Relaxed surfaces of Rh8Sn13Te12 (R-3)

Miller indices refer to the conventional cell with roughly a = 13.3 Å, c = 16.3 Å. A slab's termination, or an adsorbate's site, needn't be the most stable one. Unless it was free, the lattice is the bulk crystal's, which may come from another functional.

A (10-11) slab with O added as an adsorbate (ORh8Sn13Te12), relaxed in RPBE with the first 16 atoms held:
34
Lattice="9.5598 0 0 -0.0312 9.5598 0 0 0 22.5116" pbc="T T F"
Te 6.206 0.053 5.9
Te 4.705 6.202 6.164
Sn 3.204 0.051 6.266
Sn 4.708 3.317 6.486
Rh 7.005 7.274 6.933
Rh 7.058 2.339 7.009
Rh 2.319 2.427 6.973
Rh 2.404 7.211 7.017
Sn 9.482 8.039 7.317
Sn 7.849 4.825 7.633
Te 9.494 1.433 7.727
Te 1.379 4.842 7.755
Te 6.154 1.541 9.287
Sn 3.164 1.694 9.291
Sn 6.271 7.959 9.29
Te 3.281 8.112 9.295
Sn 1.595 4.81 10.746
Te 8.037 4.913 10.685
Sn 9.48 1.758 10.913
Te 9.515 8.39 11.303
Rh 7.021 2.58 11.517
Rh 2.357 2.422 11.663
Rh 2.341 7.218 11.732
Rh 7.107 7.246 11.746
Sn 4.735 6.298 12.08
Sn 6.355 0.14 12.47
Te 4.711 3.47 12.552
Te 3.324 0.043 12.812
Sn 1.213 5.917 13.78
Sn 7.739 2.855 14.115
Te 1.27 3.017 14.078
O 7.53 0.641 14.256
Te 7.924 6.526 14.268
Sn 9.34 9.175 14.344

A (10-11) slab with O added as an adsorbate (ORh8Sn13Te12), relaxed in RPBE with the first 16 atoms held:
34
Lattice="9.5598 0 0 -0.0312 9.5598 0 0 0 22.5116" pbc="T T F"
Te 6.206 0.053 5.9
Te 4.705 6.202 6.164
Sn 3.204 0.051 6.266
Sn 4.708 3.317 6.486
Rh 7.005 7.274 6.933
Rh 7.058 2.339 7.009
Rh 2.319 2.427 6.973
Rh 2.404 7.211 7.017
Sn 9.482 8.039 7.317
Sn 7.849 4.825 7.633
Te 9.494 1.433 7.727
Te 1.379 4.842 7.755
Te 6.154 1.541 9.287
Sn 3.164 1.694 9.291
Sn 6.271 7.959 9.29
Te 3.281 8.112 9.295
Sn 1.583 4.756 10.738
Te 8.034 4.771 10.69
Te 9.49 8.138 10.69
Sn 9.518 1.571 10.967
Rh 2.3 7.18 11.603
Rh 2.351 2.413 11.705
Rh 7.097 2.457 11.669
Rh 7.116 7.163 11.689
Sn 4.703 6.216 12.015
Sn 6.459 0.018 12.334
Te 4.738 3.425 12.612
Te 3.207 9.525 12.732
Sn 1.205 6.238 13.793
Te 1.376 3.293 14.125
Sn 7.911 3.29 14.146
Te 7.885 6.364 14.183
O 1.876 7.254 15.461
Sn 2.696 9.049 15.652

A (10-11) slab (Rh8Sn13Te12), relaxed in RPBE with the first 16 atoms held:
33
Lattice="9.5598 0 0 -0.0312 9.5598 0 0 0 22.5116" pbc="T T F"
Te 6.206 0.053 5.9
Te 4.705 6.202 6.164
Sn 3.204 0.051 6.266
Sn 4.708 3.317 6.486
Rh 7.005 7.274 6.933
Rh 7.058 2.339 7.009
Rh 2.319 2.427 6.973
Rh 2.404 7.211 7.017
Sn 9.482 8.039 7.317
Sn 7.849 4.825 7.633
Te 9.494 1.433 7.727
Te 1.379 4.842 7.755
Te 6.154 1.541 9.287
Sn 3.164 1.694 9.291
Sn 6.271 7.959 9.29
Te 3.281 8.112 9.295
Te 8.027 4.811 10.695
Te 9.501 8.133 10.67
Sn 9.513 1.643 10.933
Sn 1.554 4.801 10.87
Rh 2.372 2.387 11.67
Rh 7.093 2.497 11.653
Rh 7.129 7.203 11.705
Rh 2.265 7.234 11.759
Sn 4.703 6.302 12.075
Sn 6.377 0.06 12.315
Te 4.73 3.482 12.53
Te 3.389 0.052 12.772
Sn 0.408 8.73 13.553
Te 1.37 3.06 14.08
Sn 7.953 3.327 14.081
Sn 1.667 6.002 14.243
Te 8.027 6.451 14.212

A (10-11) slab with CO added as an adsorbate (CORh8Sn13Te12), relaxed in RPBE with the first 17 atoms held:
35
Lattice="9.5598 0 0 -0.0312 9.5598 0 0 0 22.5116" pbc="T T F"
Sn 1.625 6.018 5.841
Te 8.075 6.496 5.827
Te 1.344 3.065 5.902
Sn 7.921 3.393 5.958
Sn 0.652 8.846 6.31
Te 3.429 0.053 7.3
Te 4.716 3.472 7.466
Sn 6.444 0.059 7.678
Sn 4.72 6.287 7.958
Rh 2.344 2.412 8.308
Rh 2.311 7.232 8.332
Rh 7.131 7.208 8.314
Rh 7.066 2.485 8.387
Sn 9.492 1.608 9.043
Sn 1.59 4.822 9.157
Te 9.489 8.192 9.183
Te 8.008 4.826 9.295
Te 6.174 1.544 10.75
Sn 3.174 1.636 10.65
Te 3.269 8.126 10.741
Sn 6.281 8.01 10.775
Te 9.539 1.415 12.254
Te 1.399 4.847 12.269
Sn 7.903 4.897 12.311
Sn 9.504 8.033 12.822
Rh 2.333 2.415 12.983
Rh 2.42 7.212 13.021
Rh 7.137 2.423 13.148
Rh 7.015 7.276 13.112
Sn 4.677 3.367 13.439
Sn 3.215 0.056 13.768
Te 4.721 6.201 13.934
Te 6.172 0.005 14.214
C 7.686 2.959 14.852
O 8.033 3.259 15.918

A (10-11) slab (Rh8Sn13Te12), relaxed in RPBE with the first 17 atoms held:
33
Lattice="9.5598 0 0 -0.0312 9.5598 0 0 0 22.5116" pbc="T T F"
Sn 1.625 6.018 5.841
Te 8.075 6.496 5.827
Te 1.344 3.065 5.902
Sn 7.921 3.393 5.958
Sn 0.652 8.846 6.31
Te 3.429 0.053 7.3
Te 4.716 3.472 7.466
Sn 6.444 0.059 7.678
Sn 4.72 6.287 7.958
Rh 2.344 2.412 8.308
Rh 2.311 7.232 8.332
Rh 7.131 7.208 8.314
Rh 7.066 2.485 8.387
Sn 9.492 1.608 9.043
Sn 1.59 4.822 9.157
Te 9.489 8.192 9.183
Te 8.008 4.826 9.295
Te 6.163 1.521 10.722
Sn 3.161 1.673 10.663
Te 3.267 8.135 10.745
Sn 6.284 7.995 10.763
Te 1.389 4.848 12.249
Te 9.499 1.431 12.274
Sn 7.852 4.827 12.381
Sn 9.484 8.04 12.732
Rh 7.063 2.339 12.994
Rh 2.329 2.427 12.999
Rh 2.405 7.214 13.015
Rh 7.01 7.271 13.106
Sn 4.712 3.321 13.496
Sn 3.212 0.062 13.737
Te 4.707 6.201 13.873
Te 6.209 0.06 14.123
